Relaxed structures from a DFT study of Sb on Si's site at the perfect screw dislocation in Si (Fd-3m)

They can include metastable forms and reference structures, such as a clean host or a free molecule. Learned potentials proposed many of the starting structures, and made any amorphous part.

The defect in the dipole's cell (SbSi575, charge +1), relaxed in r2SCAN:
576
Lattice="20.3435 -18.8596 1.9249 19.8426 18.8596 -1.9245 0 0 15.3992" pbc="T T T"
Si 28.886 9.814 -0.956
Si 13.287 8.966 -0.688
Si 26.653 9.073 -0.733
Si 13.281 6.611 -0.624
Si 15.506 9.772 -0.55
Si 24.411 13.007 -0.574
Si 17.764 5.877 -0.459
Si 24.437 5.927 -0.53
Si 19.973 9.039 -0.491
Si 22.194 9.844 -0.534
Si 15.505 12.129 -0.518
Si 22.188 12.202 -0.483
Si 19.982 6.683 -0.449
Si 17.723 12.931 -0.443
Si 17.791 3.524 -0.319
Si 17.701 15.286 -0.312
Si 19.912 16.1 -0.291
Si 13.569 -0.45 0.049
Si 15.733 0.368 -0.028
Si 39.061 0.377 0.01
Si 19.851 18.451 -0.044
Si 5.598 0.437 0.08
Si 28.788 0.537 0.287
Si 24.656 -3.484 0.397
Si 13.501 -2.808 0.359
Si 5.49 2.782 0.359
Si 34.521 3.464 0.39
Si 26.877 -2.684 0.541
Si 32.302 2.645 0.512
Si 11.316 -3.701 0.643
Si 7.721 3.507 0.608
Si 11.302 -6.019 0.718
Si 7.716 5.882 0.706
Si 29.149 -6.668 0.84
Si 30.012 6.67 0.846
Si 30.016 9.028 0.92
Si 9.052 -6.686 1.043
Si 9.932 9.017 0.973
Si 9.93 6.653 1.051
Si 31.363 -5.9 1.187
Si 27.75 3.686 1.246
Si 27.761 6.004 1.172
Si 12.166 9.762 1.193
Si 25.544 9.848 1.24
Si 31.354 -3.526 1.282
Si 14.41 5.846 1.347
Si 25.544 12.212 1.301
Si 6.762 -2.666 1.378
Si 12.204 2.679 1.35
Si 16.633 6.646 1.44
Si 23.323 6.707 1.406
Si 16.627 9.002 1.391
Si 23.317 9.064 1.374
Si 18.847 9.805 1.433
Si 14.382 12.912 1.395
Si 4.545 -3.49 1.501
Si 33.585 -2.804 1.531
Si 25.565 2.796 1.53
Si 14.425 3.489 1.493
Si 21.104 5.904 1.483
Si 18.838 12.16 1.477
Si 21.056 12.965 1.466
Si 10.285 -0.549 1.602
Si 18.916 2.738 1.639
Si 21.127 3.548 1.616
Si 21.029 15.318 1.606
Si 33.473 -0.46 1.809
Si 25.501 0.438 1.84
Si 23.336 -0.377 1.918
Si 2.2 0.403 1.909
Si 12.403 0.356 1.883
Si 18.988 0.388 1.904
Si 35.698 0.355 1.91
Si 16.78 -0.426 1.954
Si 6.677 -0.341 2.028
Si 19.155 -16.132 2.183
Si 21.375 -15.337 2.211
Si 21.28 -3.531 2.21
Si 16.827 -2.778 2.187
Si 14.616 -3.584 2.29
Si 23.493 -2.718 2.257
Si 35.652 2.699 2.266
Si 4.365 3.569 2.285
Si 21.368 -12.986 2.366
Si 16.874 -12.23 2.383
Si 23.58 -12.156 2.407
Si 16.822 -9.87 2.44
Si 19.078 -6.65 2.354
Si 14.623 -5.938 2.423
Si 21.313 -5.886 2.359
Si 14.648 -13.031 2.464
Si 23.61 -9.797 2.477
Si 19 -8.988 2.543
Si 25.8 -6.621 2.52
Si 10.152 -2.772 2.511
Si 12.406 -9.089 2.623
Si 25.82 -8.977 2.59
Si 12.41 -6.74 2.631
Si 28.045 -3.491 2.586
Si 31.151 3.479 2.557
Si 28.037 -5.858 2.706
Si 8.815 2.867 2.656
Si 31.146 5.844 2.696
Si 28.804 0.561 2.808
Si 8.711 0.562 2.931
Si 28.888 9.828 2.9
Si 7.932 -5.868 3.035
Si 11.061 5.85 3.045
Si 32.511 -6.747 3.11
Si 28.904 2.866 3.085
Si 26.659 9.072 3.145
Si 7.945 -3.499 3.154
Si 30.252 -2.77 3.229
Si 11.062 3.484 3.183
Si 13.285 6.636 3.232
Si 26.66 6.716 3.158
Si 13.28 8.998 3.168
Si 24.437 5.932 3.329
Si 15.506 9.781 3.3
Si 22.191 9.836 3.313
Si 15.498 12.137 3.332
Si 24.408 12.995 3.265
Si 34.713 -3.592 3.449
Si 17.757 5.87 3.388
Si 19.977 6.677 3.397
Si 19.97 9.033 3.356
Si 22.187 12.193 3.363
Si 17.717 12.939 3.409
Si 3.396 -2.725 3.484
Si 15.564 2.701 3.474
Si 17.78 3.514 3.526
Si 24.455 3.578 3.455
Si 17.693 15.295 3.542
Si 36.925 -2.788 3.552
Si 22.245 2.77 3.563
Si 19.905 16.104 3.564
Si 26.769 -0.338 3.712
Si 3.244 -0.386 3.824
Si 36.874 -0.435 3.783
Si 15.604 0.36 3.829
Si 22.292 0.42 3.832
Si 39.081 0.379 3.834
Si 19.832 18.454 3.829
Si 13.379 -0.456 3.93
Si 20.102 -0.397 3.859
Si 5.407 0.433 3.899
Si 32.498 0.355 3.857
Si 22.502 -16.111 4.11
Si 18.028 -15.354 4.14
Si 17.946 -3.549 4.133
Si 20.163 -2.748 4.107
Si 30.379 -0.548 4.138
Si 24.64 -3.482 4.244
Si 13.486 -2.8 4.209
Si 5.476 2.792 4.211
Si 18.001 -12.998 4.284
Si 24.694 -12.936 4.341
Si 20.219 -12.189 4.275
Si 15.746 -6.72 4.335
Si 22.445 -6.649 4.307
Si 17.959 -5.899 4.276
Si 34.516 3.484 4.252
Si 13.532 -12.244 4.437
Si 20.232 -9.831 4.353
Si 15.729 -9.078 4.383
Si 22.45 -9.007 4.359
Si 24.669 -5.844 4.399
Si 26.86 -2.663 4.363
Si 32.294 2.678 4.391
Si 26.917 -12.151 4.508
Si 13.518 -9.891 4.508
Si 26.93 -9.796 4.531
Si 11.255 -3.525 4.458
Si 7.66 3.684 4.496
Si 11.261 -5.899 4.555
Si 7.674 6.003 4.572
Si 29.153 -6.683 4.697
Si 30.015 6.651 4.688
Si 29.154 -9.041 4.772
Si 9.938 9.025 4.827
Si 30.009 9.014 4.767
Si 9.047 -6.668 4.902
Si 9.926 6.667 4.897
Si 31.405 -6.02 5.021
Si 27.8 5.883 5.035
Si 31.414 -3.701 5.096
Si 27.81 3.509 5.132
Si 12.165 9.778 5.072
Si 25.528 9.871 5.088
Si 6.772 -2.698 5.198
Si 12.215 2.65 5.228
Si 14.41 5.834 5.194
Si 16.628 9 5.238
Si 23.311 9.066 5.224
Si 25.529 12.224 5.155
Si 4.552 -3.508 5.338
Si 14.433 3.472 5.346
Si 21.096 5.908 5.332
Si 16.633 6.641 5.29
Si 23.314 6.71 5.257
Si 18.85 9.805 5.281
Si 18.843 12.162 5.322
Si 14.385 12.913 5.254
Si 21.063 12.969 5.312
Si 33.599 -2.813 5.38
Si 25.578 2.787 5.381
Si 21.04 15.325 5.45
Si 8.691 0.531 5.451
Si 18.907 2.74 5.484
Si 21.118 3.553 5.463
Si 33.663 -0.454 5.69
Si 6.573 -0.374 5.731
Si 18.967 0.388 5.73
Si 25.69 0.444 5.659
Si 16.776 -0.425 5.76
Si 23.464 -0.37 5.76
Si 2.196 0.41 5.805
Si 35.828 0.358 5.767
Si 12.3 0.326 5.877
Si 19.165 -16.13 6.026
Si 21.377 -15.321 6.048
Si 16.818 -2.772 6.032
Si 14.61 -3.589 6.136
Si 21.29 -3.524 6.065
Si 23.507 -2.712 6.115
Si 35.673 2.698 6.106
Si 4.359 3.572 6.14
Si 21.357 -12.964 6.184
Si 16.876 -12.214 6.229
Si 19.093 -6.687 6.196
Si 21.313 -5.88 6.205
Si 14.655 -13.018 6.325
Si 23.574 -12.155 6.259
Si 16.871 -9.857 6.279
Si 23.573 -9.799 6.294
Si 19.091 -9.044 6.253
Si 14.623 -5.943 6.264
Si 12.394 -9.088 6.449
Si 25.799 -9.013 6.424
Si 12.401 -6.73 6.433
Si 25.792 -6.651 6.361
Si 28.011 -3.499 6.407
Si 8.824 2.754 6.361
Si 31.121 3.48 6.435
Si 28.016 -5.865 6.547
Si 10.161 -2.882 6.504
Si 31.13 5.849 6.554
Si 30.359 -0.579 6.658
Si 28.881 9.815 6.744
Si 10.267 -0.577 6.781
Si 7.915 -5.863 6.894
Si 30.258 -2.884 6.935
Si 11.045 5.846 6.887
Si 32.506 -6.727 7.009
Si 7.915 -3.498 7.033
Si 11.031 3.478 7.006
Si 26.651 6.725 6.959
Si 13.29 8.966 7.011
Si 26.65 9.073 6.967
Si 28.914 2.756 7.078
Si 13.282 6.611 7.075
Si 15.508 9.772 7.149
Si 24.411 13.007 7.126
Si 17.764 5.878 7.24
Si 24.436 5.927 7.17
Si 19.973 9.04 7.208
Si 22.194 9.844 7.166
Si 15.505 12.129 7.181
Si 22.188 12.202 7.217
Si 34.709 -3.593 7.305
Si 3.415 -2.726 7.323
Si 15.58 2.712 7.333
Si 24.449 3.572 7.299
Si 19.982 6.684 7.251
Si 17.723 12.931 7.256
Si 36.919 -2.786 7.413
Si 22.237 2.769 7.403
Si 17.791 3.525 7.38
Si 17.701 15.286 7.387
Si 19.912 16.1 7.408
Si 32.394 0.321 7.562
Si 22.288 0.416 7.634
Si 3.375 -0.383 7.675
Si 13.568 -0.448 7.748
Si 20.081 -0.398 7.684
Si 26.665 -0.37 7.706
Si 36.872 -0.436 7.681
Si 15.731 0.373 7.671
Si 39.062 0.381 7.708
Si 19.852 18.451 7.652
Si 5.598 0.439 7.779
Si 20.153 -2.748 7.95
Si 22.491 -16.096 7.961
Si 18.04 -15.343 7.983
Si 17.94 -3.557 7.973
Si 28.784 0.532 7.986
Si 18.012 -12.989 8.123
Si 20.229 -12.182 8.113
Si 22.441 -6.66 8.149
Si 17.96 -5.913 8.106
Si 24.647 -3.501 8.096
Si 13.499 -2.807 8.059
Si 5.49 2.783 8.056
Si 34.523 3.467 8.088
Si 24.693 -12.932 8.195
Si 20.228 -9.826 8.156
Si 15.742 -9.079 8.215
Si 22.446 -9.016 8.199
Si 15.742 -6.722 8.183
Si 24.664 -5.859 8.243
Si 26.868 -2.693 8.239
Si 32.304 2.646 8.21
Si 13.519 -12.231 8.288
Si 13.515 -9.867 8.349
Si 11.315 -3.7 8.343
Si 7.721 3.508 8.307
Si 26.908 -12.129 8.406
Si 26.914 -9.778 8.398
Si 11.301 -6.019 8.418
Si 7.715 5.882 8.402
Si 29.148 -6.669 8.54
Si 30.011 6.669 8.545
Si 29.149 -9.033 8.619
Si 30.012 9.028 8.619
Si 9.05 -6.686 8.743
Si 9.934 9.017 8.669
Si 9.929 6.653 8.75
Si 31.362 -5.901 8.886
Si 27.749 3.685 8.946
Si 27.76 6.003 8.871
Si 12.168 9.761 8.891
Si 25.543 9.848 8.941
Si 31.353 -3.526 8.982
Si 14.41 5.847 9.047
Si 25.543 12.213 9.001
Si 6.762 -2.666 9.078
Si 12.204 2.68 9.05
Si 16.633 6.646 9.14
Si 23.323 6.708 9.106
Si 16.628 9.002 9.091
Si 23.316 9.064 9.074
Si 18.848 9.806 9.133
Si 14.383 12.911 9.094
Si 4.545 -3.49 9.2
Si 33.584 -2.804 9.231
Si 25.565 2.795 9.23
Si 14.424 3.49 9.194
Si 21.104 5.904 9.183
Si 18.839 12.161 9.176
Si 21.056 12.965 9.165
Si 10.285 -0.548 9.302
Si 18.916 2.739 9.338
Si 21.127 3.549 9.316
Si 21.028 15.319 9.305
Si 33.472 -0.46 9.508
Si 25.5 0.437 9.54
Si 23.335 -0.379 9.617
Si 2.201 0.403 9.601
Si 12.403 0.356 9.583
Si 18.988 0.389 9.604
Si 35.697 0.355 9.608
Si 16.779 -0.422 9.652
Si 6.677 -0.341 9.726
Si 19.158 -16.127 9.877
Si 21.369 -15.312 9.9
Si 21.279 -3.534 9.907
Si 16.825 -2.772 9.88
Si 21.352 -12.956 10.028
Si 19.088 -6.693 10.034
Si 21.306 -5.888 10.045
Si 14.615 -3.584 9.989
Si 23.49 -2.72 9.955
Si 35.652 2.698 9.962
Si 4.365 3.57 9.983
Si 16.875 -12.223 10.068
Si 23.568 -12.149 10.107
Si 16.868 -9.865 10.118
Si 23.572 -9.791 10.137
Si 19.087 -9.051 10.061
Si 14.624 -5.939 10.116
Si 14.653 -13.029 10.161
Si 25.795 -6.625 10.213
Si 10.152 -2.772 10.211
Si 12.4 -9.089 10.317
Si 25.792 -8.98 10.277
Si 12.41 -6.741 10.329
Si 28.042 -3.493 10.284
Si 31.151 3.478 10.255
Si 28.032 -5.861 10.403
Si 8.815 2.868 10.354
Si 31.147 5.843 10.395
Si 28.803 0.56 10.507
Si 8.71 0.562 10.631
Si 28.888 9.829 10.6
Si 7.932 -5.867 10.735
Si 11.062 5.85 10.743
Si 32.511 -6.748 10.809
Si 28.904 2.866 10.784
Si 26.659 9.073 10.845
Si 7.945 -3.498 10.854
Si 30.249 -2.771 10.928
Si 11.062 3.484 10.883
Si 13.285 6.637 10.932
Si 26.66 6.716 10.857
Si 13.281 8.998 10.868
Si 24.438 5.932 11.028
Si 15.507 9.78 11
Si 22.191 9.837 11.013
Si 15.498 12.136 11.031
Si 24.408 12.997 10.965
Si 34.712 -3.594 11.148
Si 17.757 5.87 11.088
Si 19.977 6.677 11.097
Si 19.971 9.033 11.056
Si 22.187 12.194 11.063
Si 17.717 12.939 11.108
Si 3.395 -2.723 11.182
Si 15.564 2.701 11.175
Si 17.78 3.514 11.226
Si 24.455 3.578 11.154
Si 17.693 15.294 11.241
Si 36.925 -2.79 11.251
Si 22.245 2.77 11.262
Si 19.905 16.103 11.264
Si 26.769 -0.339 11.411
Si 3.244 -0.383 11.52
Si 36.873 -0.438 11.481
Si 15.604 0.36 11.529
Si 22.292 0.42 11.53
Si 39.081 0.375 11.532
Si 19.832 18.453 11.529
Si 13.379 -0.456 11.63
Si 20.102 -0.397 11.558
Si 5.408 0.433 11.598
Si 32.497 0.353 11.556
Si 22.503 -16.11 11.789
Si 18.028 -15.355 11.835
Si 17.946 -3.549 11.818
Si 20.162 -2.748 11.802
Si 30.378 -0.549 11.836
Si 17.958 -5.9 11.938
Si 24.639 -3.482 11.941
Si 13.486 -2.8 11.907
Si 5.477 2.791 11.908
Si 34.516 3.481 11.949
Si 18.001 -12.998 11.968
Si 24.694 -12.935 12.031
Si 20.219 -12.19 11.959
Si 20.232 -9.831 11.963
Si 15.729 -9.079 12.045
Si 22.448 -9.007 12.043
Si 15.746 -6.721 12.029
Si 22.444 -6.65 11.992
Si 13.534 -12.245 12.132
Si 24.667 -5.844 12.093
Si 26.859 -2.663 12.061
Si 32.293 2.677 12.089
Si 26.917 -12.15 12.206
Si 13.518 -9.892 12.194
Si 26.93 -9.796 12.209
Si 11.255 -3.525 12.157
Si 7.66 3.684 12.194
Si 11.261 -5.899 12.253
Si 7.675 6.003 12.268
Si 29.152 -6.683 12.392
Si 30.017 6.651 12.387
Si 29.154 -9.041 12.463
Si 9.936 9.026 12.522
Si 30.014 9.014 12.464
Si 9.047 -6.668 12.601
Si 9.927 6.668 12.596
Si 31.404 -6.022 12.72
Si 27.802 5.884 12.734
Si 31.412 -3.704 12.794
Si 27.811 3.51 12.831
Si 12.164 9.778 12.77
Si 25.529 9.872 12.788
Si 6.772 -2.698 12.898
Si 12.214 2.65 12.928
Si 14.41 5.834 12.894
Si 16.628 9 12.939
Si 23.311 9.066 12.925
Si 25.53 12.225 12.854
Si 4.551 -3.506 13.038
Si 14.434 3.472 13.046
Si 21.096 5.908 13.032
Si 16.633 6.641 12.99
Si 23.314 6.709 12.957
Si 18.85 9.804 12.981
Si 18.843 12.161 13.022
Si 14.384 12.912 12.954
Si 21.063 12.969 13.012
Si 33.597 -2.817 13.078
Si 25.579 2.789 13.08
Si 8.691 0.531 13.151
Si 18.907 2.739 13.184
Si 21.118 3.553 13.163
Si 21.039 15.325 13.15
Si 33.659 -0.461 13.389
Si 6.573 -0.374 13.431
Si 18.968 0.387 13.43
Si 25.691 0.445 13.357
Si 16.777 -0.429 13.458
Si 23.465 -0.368 13.458
Si 35.824 0.348 13.466
Si 2.198 0.405 13.505
Si 12.3 0.325 13.577
Si 19.163 -16.136 13.719
Si 21.384 -15.348 13.735
Si 16.82 -2.779 13.725
Si 21.376 -12.996 13.845
Si 19 -8.984 13.771
Si 14.611 -3.589 13.833
Si 21.291 -3.519 13.762
Si 23.51 -2.709 13.813
Si 35.661 2.684 13.806
Si 4.362 3.566 13.84
Si 16.877 -12.222 13.914
Si 19.082 -6.642 13.876
Si 21.319 -5.877 13.891
Si 14.653 -13.021 14.023
Si 23.585 -12.163 13.96
Si 16.827 -9.863 13.96
Si 23.607 -9.805 13.956
Si 14.623 -5.943 13.957
Si 12.4 -9.088 14.142
Si 25.824 -9.01 14.112
Si 12.402 -6.731 14.131
Si 25.794 -6.646 14.055
Si 28.012 -3.497 14.106
Si 8.824 2.754 14.061
Si 31.123 3.481 14.134
Si 28.019 -5.863 14.245
Si 10.162 -2.882 14.204
Si 31.131 5.85 14.254
Si 30.359 -0.578 14.357
Si 10.267 -0.577 14.481
Si 7.915 -5.863 14.593
Si 30.26 -2.884 14.634
Si 11.045 5.846 14.586
Si 32.505 -6.727 14.707
Si 7.915 -3.498 14.733
Si 11.031 3.479 14.705
Si 26.652 6.725 14.659
Si 28.915 2.759 14.777
Si 34.709 -3.594 15.004
Si 3.415 -2.725 15.024
Si 15.581 2.709 15.033
Si 24.45 3.573 14.999
Si 36.919 -2.788 15.113
Si 22.238 2.769 15.103
Si 32.394 0.32 15.261
Si 22.289 0.416 15.334
Si 3.374 -0.382 15.379
Si 20.081 -0.399 15.384
Si 26.669 -0.363 15.405
Si 36.871 -0.439 15.382
Si 20.154 -2.75 15.65
Si 22.495 -16.101 15.661
Si 18.029 -15.371 15.682
Si 17.94 -3.554 15.673
Si 17.972 -13.021 15.823
Si 20.232 -12.384 15.81
Si 22.459 -6.611 15.849
Si 17.951 -5.912 15.806
Si 24.702 -12.938 15.895
Sb 20.226 -9.824 15.856
Si 15.738 -9.072 15.915
Si 22.638 -8.949 15.901
Si 15.734 -6.716 15.883
Si 24.687 -5.838 15.943
Si 13.521 -12.231 15.987
Si 13.513 -9.867 16.048
Si 26.914 -12.13 16.106
Si 26.92 -9.779 16.097
Si 29.154 -9.032 16.318
